Relaxed structures: P-4m2 Ga2AsP(100) [zincblende (110)] on P4mm BaTiO3(100)

3 cells of Ga2AsP(100) on 4 of BaTiO3(100), with [001] along [011]; the film is strained by +2.0% and −3.5% in the plane and +0.0% along its normal. The learned potential PET-MAD placed the film on the substrate, for up to three pairs of terminations. DFT then relaxed up to 6 Å on each side of the interface, with the rest of the substrate held and the rest of the film rigid, and the same atoms of each slab alone.

The interface (18 As, 20 Ba, 36 Ga, 60 O, 18 P and 20 Ti atoms), relaxed in r2SCAN+rVV10:
172
Lattice="3.9762 4.0379 0 -7.9523 8.0758 0 0 0 56" pbc="T T F"
O -1.995 6.006 7.009
O 1.981 6.006 7.009
O -5.971 10.044 7.009
O -1.995 10.044 7.009
Ba 0.01 0.02 7.055
Ba -3.967 4.058 7.055
Ba 0.01 4.058 7.055
Ba -3.966 8.096 7.055
O -0.009 1.98 8.92
Ti -1.972 2.074 8.902
Ti 2.004 2.074 8.902
O -1.99 3.969 8.912
O 1.986 3.969 8.912
O -3.985 6.018 8.92
O -0.009 6.018 8.92
Ti -5.949 6.112 8.902
Ti -1.972 6.112 8.902
O -5.966 8.007 8.912
O -1.99 8.007 8.912
O -3.985 10.056 8.92
O -1.99 6.01 10.95
O 1.986 6.01 10.95
O -5.966 10.048 10.95
O -1.99 10.048 10.95
Ba 0.004 0.014 10.96
Ba -3.973 4.052 10.96
Ba 0.004 4.052 10.96
Ba -3.973 8.089 10.96
O 0 1.974 12.92
Ti -1.988 2.087 12.92
Ti 1.988 2.087 12.92
O -1.988 3.953 12.92
O 1.988 3.953 12.92
O -3.976 6.012 12.92
O 0 6.012 12.92
Ti -5.964 6.125 12.92
Ti -1.988 6.125 12.92
O -5.964 7.991 12.92
O -1.988 7.991 12.92
O -3.976 10.05 12.92
Ba 0 0.013 14.908
Ba -3.976 4.051 14.908
Ba 0 4.051 14.908
O -1.988 6.012 14.908
O 1.988 6.012 14.908
Ba -3.976 8.088 14.908
O -5.964 10.05 14.908
O -1.988 10.05 14.908
O 0 1.974 16.896
Ti -1.988 2.087 16.896
Ti 1.988 2.087 16.896
O -1.988 3.953 16.896
O 1.988 3.953 16.896
O -3.976 6.012 16.896
O 0 6.012 16.896
Ti -5.964 6.125 16.896
Ti -1.988 6.125 16.896
O -5.964 7.991 16.896
O -1.988 7.991 16.896
O -3.976 10.05 16.896
Ba 0 0.013 18.884
Ba -3.976 4.051 18.884
Ba 0 4.051 18.884
O -1.988 6.012 18.884
O 1.988 6.012 18.884
Ba -3.976 8.088 18.884
O -5.964 10.05 18.884
O -1.988 10.05 18.884
Ti 1.947 2.12 20.818
O 1.997 3.972 20.82
Ti -2.045 6.094 20.822
O -3.961 10.047 20.828
O 0.029 1.989 20.885
Ti -2.028 2.091 20.901
O -1.974 3.952 20.944
O -3.908 5.966 20.884
O 0.026 6 20.907
Ti -6.023 6.13 20.906
O -1.967 7.929 20.872
O -5.949 7.998 20.9
O 2.068 2.139 22.805
Ba 3.943 4.046 22.811
Ba -3.937 8.033 22.833
O -1.975 9.971 22.759
O 1.978 5.945 22.91
Ba 0 4.14 22.96
Ba -0.092 7.974 22.959
O -1.996 6.059 23.12
O 0.137 1.974 24.607
O -5.968 8.086 24.555
Ti -5.976 10.008 24.636
O -4.199 5.909 24.733
O -3.85 9.887 24.669
O -1.884 3.973 24.813
Ti -1.793 2.2 24.91
Ti -6.101 6.328 24.882
Ti -2.418 5.898 25.009
O 0.406 5.846 25.338
O 2.321 3.532 25.432
O -2.128 7.586 25.605
Ga 3.187 3.546 27.156
P -1.096 1.772 27.345
P -3.557 4.517 27.279
Ga 0.6 6.226 27.27
P -6.506 6.786 27.263
Ga -1.894 8.51 27.307
As 2.205 2.268 29.028
As -0.44 5.055 29.141
Ga -5.467 7.923 29.069
Ga -0.138 2.678 29.23
As -3.087 7.614 29.19
Ga -2.821 5.243 29.318
Ga 3.218 3.299 31.043
P -1.079 1.615 31.122
Ga 0.592 6.022 31.108
P -6.386 7.03 31.087
Ga -2.105 8.742 31.105
P -3.778 4.285 31.195
As 2.229 2.296 33.062
Ga -0.15 2.587 33.06
As -0.422 4.988 33.062
Ga -2.8 5.279 33.06
As -3.073 7.68 33.062
Ga -5.451 7.971 33.06
P -1.094 1.632 35.017
Ga 3.22 3.341 35.019
P -3.744 4.324 35.017
Ga 0.569 6.033 35.019
P -6.395 7.016 35.017
Ga -2.082 8.725 35.019
As 2.229 2.296 36.975
Ga -0.15 2.587 36.973
As -0.422 4.988 36.975
Ga -2.8 5.279 36.973
As -3.073 7.68 36.975
Ga -5.451 7.971 36.973
P -1.094 1.632 38.929
Ga 3.22 3.341 38.931
P -3.744 4.324 38.929
Ga 0.569 6.033 38.931
P -6.395 7.016 38.929
Ga -2.082 8.725 38.931
As 2.229 2.296 40.887
Ga -0.15 2.587 40.885
As -0.422 4.988 40.887
Ga -2.8 5.279 40.885
As -3.073 7.68 40.887
Ga -5.451 7.971 40.885
P -1.094 1.632 42.842
Ga 3.22 3.341 42.843
P -3.744 4.324 42.842
Ga 0.569 6.033 42.843
P -6.395 7.016 42.842
Ga -2.082 8.725 42.843
As 2.255 2.325 44.829
Ga -0.134 2.61 44.765
As -0.396 5.018 44.829
Ga -2.785 5.302 44.765
As -3.047 7.709 44.829
Ga -5.436 7.994 44.765
P -1.083 1.623 46.711
P -3.734 4.315 46.711
P -6.385 7.007 46.711
Ga 3.229 3.326 46.872
Ga 0.578 6.018 46.872
Ga -2.073 8.71 46.872
Ga 0.153 2.885 48.229
Ga -2.498 5.577 48.229
Ga -5.148 8.269 48.229
As 2.352 2.404 48.989
As -0.299 5.096 48.989
As -2.95 7.788 48.989

The strained slab of P-4m2 Ga2AsP(100) [zincblende (110)] alone (18 As, 36 Ga and 18 P atoms), relaxed in r2SCAN+rVV10:
72
Lattice="3.9762 4.0379 0 -7.9523 8.0758 0 0 0 35.84" pbc="T T F"
P -0.984 1.726 6.942
P -3.634 4.418 6.942
P -6.285 7.11 6.942
Ga 3.481 3.588 7.508
Ga 0.83 6.28 7.508
Ga -1.821 8.972 7.508
Ga -0.18 2.566 9.008
Ga -2.831 5.258 9.008
Ga -5.481 7.949 9.008
As 2.204 2.275 9.054
As -0.446 4.967 9.054
As -3.097 7.659 9.054
P -1.095 1.625 11.007
Ga 3.214 3.329 11.022
P -3.746 4.317 11.007
Ga 0.563 6.021 11.022
P -6.397 7.009 11.007
Ga -2.087 8.713 11.022
As 2.211 2.288 12.969
Ga -0.167 2.579 12.967
As -0.44 4.98 12.969
Ga -2.818 5.271 12.967
As -3.09 7.672 12.969
Ga -5.469 7.963 12.967
P -1.111 1.623 14.924
Ga 3.202 3.332 14.926
P -3.762 4.315 14.924
Ga 0.551 6.024 14.926
P -6.413 7.007 14.924
Ga -2.099 8.716 14.926
As 2.211 2.288 16.882
Ga -0.167 2.579 16.88
As -0.44 4.98 16.882
Ga -2.818 5.271 16.88
As -3.09 7.672 16.882
Ga -5.469 7.963 16.88
P -1.111 1.623 18.836
Ga 3.202 3.332 18.838
P -3.762 4.315 18.836
Ga 0.551 6.024 18.838
P -6.413 7.007 18.836
Ga -2.099 8.716 18.838
As 2.211 2.288 20.794
Ga -0.167 2.579 20.792
As -0.44 4.98 20.794
Ga -2.818 5.271 20.792
As -3.09 7.672 20.794
Ga -5.469 7.963 20.792
P -1.111 1.623 22.748
P -3.762 4.315 22.748
P -6.413 7.007 22.748
Ga 3.202 3.332 22.75
Ga 0.551 6.024 22.75
Ga -2.099 8.716 22.75
As 2.237 2.317 24.735
Ga -0.152 2.601 24.672
As -0.414 5.009 24.735
Ga -2.802 5.293 24.672
As -3.064 7.701 24.735
Ga -5.453 7.985 24.672
P -1.101 1.614 26.618
P -3.752 4.306 26.618
P -6.402 6.998 26.618
Ga 3.211 3.317 26.779
Ga 0.56 6.01 26.779
Ga -2.09 8.701 26.779
Ga 0.136 2.876 28.136
Ga -2.515 5.568 28.136
Ga -5.166 8.26 28.136
As 2.334 2.395 28.895
As -0.317 5.087 28.895
As -2.967 7.779 28.895

The interface (18 As, 20 Ba, 36 Ga, 60 O, 18 P and 20 Ti atoms), relaxed in r2SCAN+rVV10:
172
Lattice="3.9762 4.0379 0 -7.9523 8.0758 0 0 0 56" pbc="T T F"
Ba 0.01 0.02 6.942
Ba -3.967 4.058 6.942
Ba 0.01 4.058 6.942
O -1.995 6.006 6.897
O 1.981 6.006 6.897
Ba -3.966 8.096 6.942
O -5.971 10.044 6.897
O -1.995 10.044 6.897
O -0.009 1.98 8.807
Ti -1.972 2.074 8.79
Ti 2.004 2.074 8.79
O -1.99 3.969 8.8
O 1.986 3.969 8.8
O -3.985 6.018 8.807
O -0.009 6.018 8.807
Ti -5.949 6.112 8.79
Ti -1.972 6.112 8.79
O -5.966 8.007 8.8
O -1.99 8.007 8.8
O -3.985 10.056 8.807
Ba 0.004 0.014 10.847
Ba -3.973 4.052 10.847
Ba 0.004 4.052 10.847
O -1.99 6.01 10.837
O 1.986 6.01 10.837
Ba -3.973 8.089 10.847
O -5.966 10.048 10.837
O -1.99 10.048 10.837
O 0 1.974 12.807
Ti -1.988 2.087 12.807
Ti 1.988 2.087 12.807
O -1.988 3.953 12.807
O 1.988 3.953 12.807
O -3.976 6.012 12.807
O 0 6.012 12.807
Ti -5.964 6.125 12.807
Ti -1.988 6.125 12.807
O -5.964 7.991 12.807
O -1.988 7.991 12.807
O -3.976 10.05 12.807
Ba 0 0.013 14.796
Ba -3.976 4.051 14.796
Ba 0 4.051 14.796
O -1.988 6.012 14.796
O 1.988 6.012 14.796
Ba -3.976 8.088 14.796
O -5.964 10.05 14.796
O -1.988 10.05 14.796
O 0 1.974 16.784
Ti -1.988 2.087 16.784
Ti 1.988 2.087 16.784
O -1.988 3.953 16.784
O 1.988 3.953 16.784
O -3.976 6.012 16.784
O 0 6.012 16.784
Ti -5.964 6.125 16.784
Ti -1.988 6.125 16.784
O -5.964 7.991 16.784
O -1.988 7.991 16.784
O -3.976 10.05 16.784
Ba 0 0.013 18.772
Ba -3.976 4.051 18.772
Ba 0 4.051 18.772
O -1.988 6.012 18.772
O 1.988 6.012 18.772
Ba -3.976 8.088 18.772
O -5.964 10.05 18.772
O -1.988 10.05 18.772
Ti -5.948 6.08 20.646
O -0.026 1.989 20.713
Ti -1.909 2.125 20.695
O -1.993 3.961 20.714
Ti 2.039 2.101 20.834
O 2.019 3.953 20.766
O -4.069 5.983 20.819
O -0.032 6.043 20.767
Ti -1.933 6.13 20.837
O -5.995 7.918 20.816
O -2.037 8.021 20.828
O -3.969 10.001 20.829
O -1.92 2.048 22.677
O 1.904 1.985 22.7
Ba 0.058 4.084 22.65
O -2.012 5.934 22.705
Ba -4.071 4.152 22.919
Ba -7.815 7.975 22.907
Ba -4.038 8.007 22.901
O -2.018 10.04 23.369
Ti -1.85 2.139 24.478
O 2.035 4.172 24.593
O 0.145 6.076 24.581
O -0.003 2.01 24.665
O -1.955 3.988 24.654
Ti -1.601 5.924 24.84
O -2.255 7.571 24.791
O -4.442 9.783 24.802
Ti 1.887 2.424 24.851
Ti -2.295 9.765 25.24
O -4.576 5.451 25.859
O -6.544 7.402 25.882
As 1.423 2.586 27.399
As -1.362 5.439 27.392
As -3.693 8.305 27.363
Ga -3.744 5.9 27.492
Ga -6.088 8.269 27.493
Ga -0.788 3.211 27.919
Ga 2.462 3.677 29.333
Ga -0.333 6.516 29.334
P -4.61 4.79 29.411
P 1.971 6.001 29.422
P -7.17 7.385 29.416
Ga -2.952 9.093 29.462
As 1.397 2.711 31.322
As -1.258 5.409 31.322
Ga -0.996 2.998 31.363
Ga -3.642 5.68 31.364
As -3.935 8.068 31.401
Ga -6.306 8.386 31.364
P -1.938 2.03 33.308
Ga 2.375 3.739 33.31
P -4.589 4.722 33.308
Ga -0.276 6.43 33.31
P -7.24 7.414 33.308
Ga -2.927 9.122 33.31
As 1.384 2.694 35.267
Ga -0.995 2.985 35.264
As -1.267 5.386 35.267
Ga -3.645 5.677 35.264
As -3.918 8.078 35.267
Ga -6.296 8.369 35.264
P -1.938 2.03 37.221
Ga 2.375 3.739 37.223
P -4.589 4.722 37.221
Ga -0.276 6.43 37.223
P -7.24 7.414 37.221
Ga -2.927 9.122 37.223
As 1.384 2.694 39.179
Ga -0.995 2.985 39.177
As -1.267 5.386 39.179
Ga -3.645 5.677 39.177
As -3.918 8.078 39.179
Ga -6.296 8.369 39.177
P -1.938 2.03 41.133
Ga 2.375 3.739 41.135
P -4.589 4.722 41.133
Ga -0.276 6.43 41.135
P -7.24 7.414 41.133
Ga -2.927 9.122 41.135
As 1.384 2.694 43.091
Ga -0.995 2.985 43.089
As -1.267 5.386 43.091
Ga -3.645 5.677 43.089
As -3.918 8.078 43.091
Ga -6.296 8.369 43.089
P -1.915 2.032 45.049
Ga 2.392 3.733 45.035
P -4.566 4.724 45.049
Ga -0.259 6.425 45.035
P -7.217 7.416 45.049
Ga -2.909 9.117 45.035
As 1.385 2.682 47.001
As -1.266 5.374 47.001
As -3.917 8.066 47.001
Ga -0.995 2.976 47.051
Ga -3.646 5.668 47.051
Ga -6.297 8.36 47.051
Ga 2.656 3.988 48.554
Ga 0.005 6.68 48.554
Ga -2.645 9.372 48.554
P -1.806 2.128 49.114
P -4.457 4.82 49.114
P -7.107 7.512 49.114

The strained slab of P-4m2 Ga2AsP(100) [zincblende (110)] alone (18 As, 36 Ga and 18 P atoms), relaxed in r2SCAN+rVV10:
72
Lattice="3.9762 4.0379 0 -7.9523 8.0758 0 0 0 35.84" pbc="T T F"
As 1.496 2.801 6.945
As -1.154 5.493 6.946
As -3.804 8.186 6.947
Ga -0.704 3.281 7.703
Ga -3.354 5.974 7.704
Ga -6.004 8.664 7.703
Ga 2.37 3.721 9.062
Ga -0.279 6.413 9.062
Ga -2.931 9.107 9.062
P -1.941 2.018 9.218
P -4.591 4.711 9.218
P -7.243 7.405 9.218
As 1.394 2.719 11.104
As -1.256 5.411 11.104
As -3.907 8.103 11.104
Ga -0.995 3.003 11.167
Ga -3.646 5.695 11.167
Ga -6.296 8.386 11.166
P -1.954 2.025 13.09
Ga 2.36 3.733 13.092
P -4.604 4.717 13.09
Ga -0.291 6.425 13.092
P -7.255 7.409 13.09
Ga -2.942 9.117 13.092
As 1.369 2.689 15.048
Ga -1.01 2.98 15.046
As -1.282 5.381 15.048
Ga -3.661 5.672 15.046
As -3.933 8.073 15.048
Ga -6.311 8.364 15.046
P -1.954 2.025 17.002
Ga 2.36 3.733 17.004
P -4.604 4.717 17.002
Ga -0.291 6.425 17.004
P -7.255 7.409 17.002
Ga -2.942 9.117 17.004
As 1.369 2.689 18.96
Ga -1.01 2.98 18.958
As -1.282 5.381 18.96
Ga -3.661 5.672 18.958
As -3.933 8.073 18.96
Ga -6.311 8.364 18.958
P -1.954 2.025 20.915
Ga 2.36 3.733 20.916
P -4.604 4.717 20.915
Ga -0.291 6.425 20.916
P -7.255 7.409 20.915
Ga -2.942 9.117 20.916
As 1.369 2.689 22.873
Ga -1.01 2.98 22.871
As -1.282 5.381 22.873
Ga -3.661 5.672 22.871
As -3.933 8.073 22.873
Ga -6.311 8.364 22.871
P -1.93 2.027 24.83
Ga 2.377 3.728 24.817
P -4.581 4.719 24.83
Ga -0.274 6.42 24.817
P -7.232 7.411 24.83
Ga -2.925 9.111 24.817
As 1.37 2.677 26.783
Ga -1.01 2.971 26.833
As -1.281 5.369 26.783
Ga -3.661 5.663 26.833
As -3.932 8.061 26.783
Ga -6.312 8.355 26.833
Ga 2.641 3.983 28.335
Ga -0.01 6.675 28.335
Ga -2.661 9.367 28.335
P -1.821 2.123 28.895
P -4.472 4.815 28.895
P -7.122 7.507 28.895

The interface (18 As, 20 Ba, 36 Ga, 60 O, 18 P and 20 Ti atoms), relaxed in r2SCAN+rVV10:
172
Lattice="3.9762 4.0379 0 -7.9523 8.0758 0 0 0 56" pbc="T T F"
O 0.096 1.929 6.518
O -1.941 3.887 6.539
O 2.035 3.887 6.539
O -3.88 5.967 6.518
O 0.096 5.967 6.518
O -5.917 7.925 6.539
O -1.941 7.925 6.539
O -3.88 10.005 6.518
Ti -2.064 2.096 6.65
Ti 1.912 2.096 6.65
Ti -6.04 6.134 6.65
Ti -2.064 6.134 6.65
Ba -0.019 4.047 8.45
Ba 3.957 4.047 8.45
O -1.966 6.004 8.53
O 2.011 6.004 8.53
Ba -3.995 8.085 8.45
Ba -0.019 8.085 8.45
O -5.942 10.042 8.53
O -1.966 10.042 8.53
O 0.048 1.962 10.517
Ti -2.057 2.101 10.535
Ti 1.919 2.101 10.535
O -1.969 3.935 10.52
O 2.007 3.935 10.52
O -3.928 6 10.517
O 0.048 6 10.517
Ti -6.033 6.139 10.535
Ti -2.057 6.139 10.535
O -5.945 7.973 10.52
O -1.969 7.973 10.52
O -3.928 10.038 10.517
Ba 0 0.013 12.503
Ba -3.976 4.051 12.503
Ba 0 4.051 12.503
O -1.988 6.012 12.503
O 1.988 6.012 12.503
Ba -3.976 8.088 12.503
O -5.964 10.05 12.503
O -1.988 10.05 12.503
O 0 1.974 14.491
Ti -1.988 2.087 14.491
Ti 1.988 2.087 14.491
O -1.988 3.953 14.491
O 1.988 3.953 14.491
O -3.976 6.012 14.491
O 0 6.012 14.491
Ti -5.964 6.125 14.491
Ti -1.988 6.125 14.491
O -5.964 7.991 14.491
O -1.988 7.991 14.491
O -3.976 10.05 14.491
Ba 0 0.013 16.479
Ba -3.976 4.051 16.479
Ba 0 4.051 16.479
O -1.988 6.012 16.479
O 1.988 6.012 16.479
Ba -3.976 8.088 16.479
O -5.964 10.05 16.479
O -1.988 10.05 16.479
O 0 1.974 18.467
Ti -1.988 2.087 18.467
Ti 1.988 2.087 18.467
O -1.988 3.953 18.467
O 1.988 3.953 18.467
O -3.976 6.012 18.467
O 0 6.012 18.467
Ti -5.964 6.125 18.467
Ti -1.988 6.125 18.467
O -5.964 7.991 18.467
O -1.988 7.991 18.467
O -3.976 10.05 18.467
Ba -0.001 0.012 20.43
Ba -0.004 4.049 20.439
Ba -3.975 4.05 20.437
O -1.988 6.01 20.431
O 1.988 6.018 20.438
Ba -3.977 8.084 20.437
O -5.966 10.047 20.421
O -1.982 10.05 20.434
O -3.967 10.059 22.441
O 0.001 1.981 22.465
Ti -2 2.066 22.495
Ti 1.982 2.08 22.487
O -1.988 3.964 22.489
O 1.988 3.977 22.451
O -3.974 6.017 22.478
O 0.007 6.019 22.466
Ti -5.978 6.109 22.49
Ti -1.99 6.12 22.503
O -5.96 8.005 22.468
O -1.984 8.014 22.469
Ba -0.002 0.016 24.319
O -5.936 10.069 24.349
Ba -0.011 4.046 24.376
Ba -3.969 4.071 24.35
O -1.972 6.027 24.371
O 1.986 5.981 24.4
Ba -3.989 8.088 24.37
O -2.014 10.045 24.391
P 0.876 0.996 27.534
P -1.788 3.694 27.529
P -4.423 6.372 27.535
Ga -1.307 1.509 28.041
Ga -3.936 4.212 28.142
Ga -6.592 6.883 28.064
Ga 1.672 1.833 29.599
As 1.408 4.238 29.614
Ga -0.978 4.526 29.596
Ga -3.625 7.215 29.599
As -3.893 9.618 29.622
As -1.238 6.931 29.658
P 0.76 0.892 31.588
P -1.885 3.583 31.59
Ga 2.419 5.287 31.592
P -4.541 6.28 31.592
Ga -0.222 7.989 31.614
Ga -2.882 10.673 31.595
Ga 1.694 1.846 33.546
As 1.422 4.247 33.548
Ga -0.957 4.538 33.546
As -1.229 6.939 33.548
Ga -3.608 7.23 33.546
As -3.88 9.631 33.548
P 0.75 0.89 35.503
P -1.901 3.582 35.503
Ga 2.412 5.291 35.505
P -4.552 6.274 35.503
Ga -0.239 7.983 35.505
Ga -2.889 10.675 35.505
Ga 1.694 1.846 37.459
As 1.422 4.247 37.461
Ga -0.957 4.538 37.459
As -1.229 6.939 37.461
Ga -3.608 7.23 37.459
As -3.88 9.631 37.461
P 0.75 0.89 39.415
P -1.901 3.582 39.415
Ga 2.412 5.291 39.417
P -4.552 6.274 39.415
Ga -0.239 7.983 39.417
Ga -2.889 10.675 39.417
Ga 1.694 1.846 41.371
As 1.422 4.247 41.373
Ga -0.957 4.538 41.371
As -1.229 6.939 41.373
Ga -3.608 7.23 41.371
As -3.88 9.631 41.373
P 0.75 0.89 43.328
P -1.901 3.582 43.328
Ga 2.412 5.291 43.329
P -4.552 6.274 43.328
Ga -0.239 7.983 43.329
Ga -2.889 10.675 43.329
Ga 1.709 1.868 45.251
As 1.448 4.276 45.315
Ga -0.941 4.56 45.251
As -1.203 6.968 45.315
Ga -3.592 7.252 45.251
As -3.854 9.66 45.315
P 0.76 0.881 47.197
P -1.891 3.574 47.197
P -4.541 6.265 47.197
Ga 2.421 5.277 47.358
Ga -0.229 7.969 47.358
Ga -2.88 10.661 47.358
Ga 1.997 2.143 48.715
Ga -0.654 4.835 48.715
Ga -3.305 7.527 48.715
As 1.544 4.354 49.475
As -1.107 7.046 49.475
As -3.757 9.738 49.475
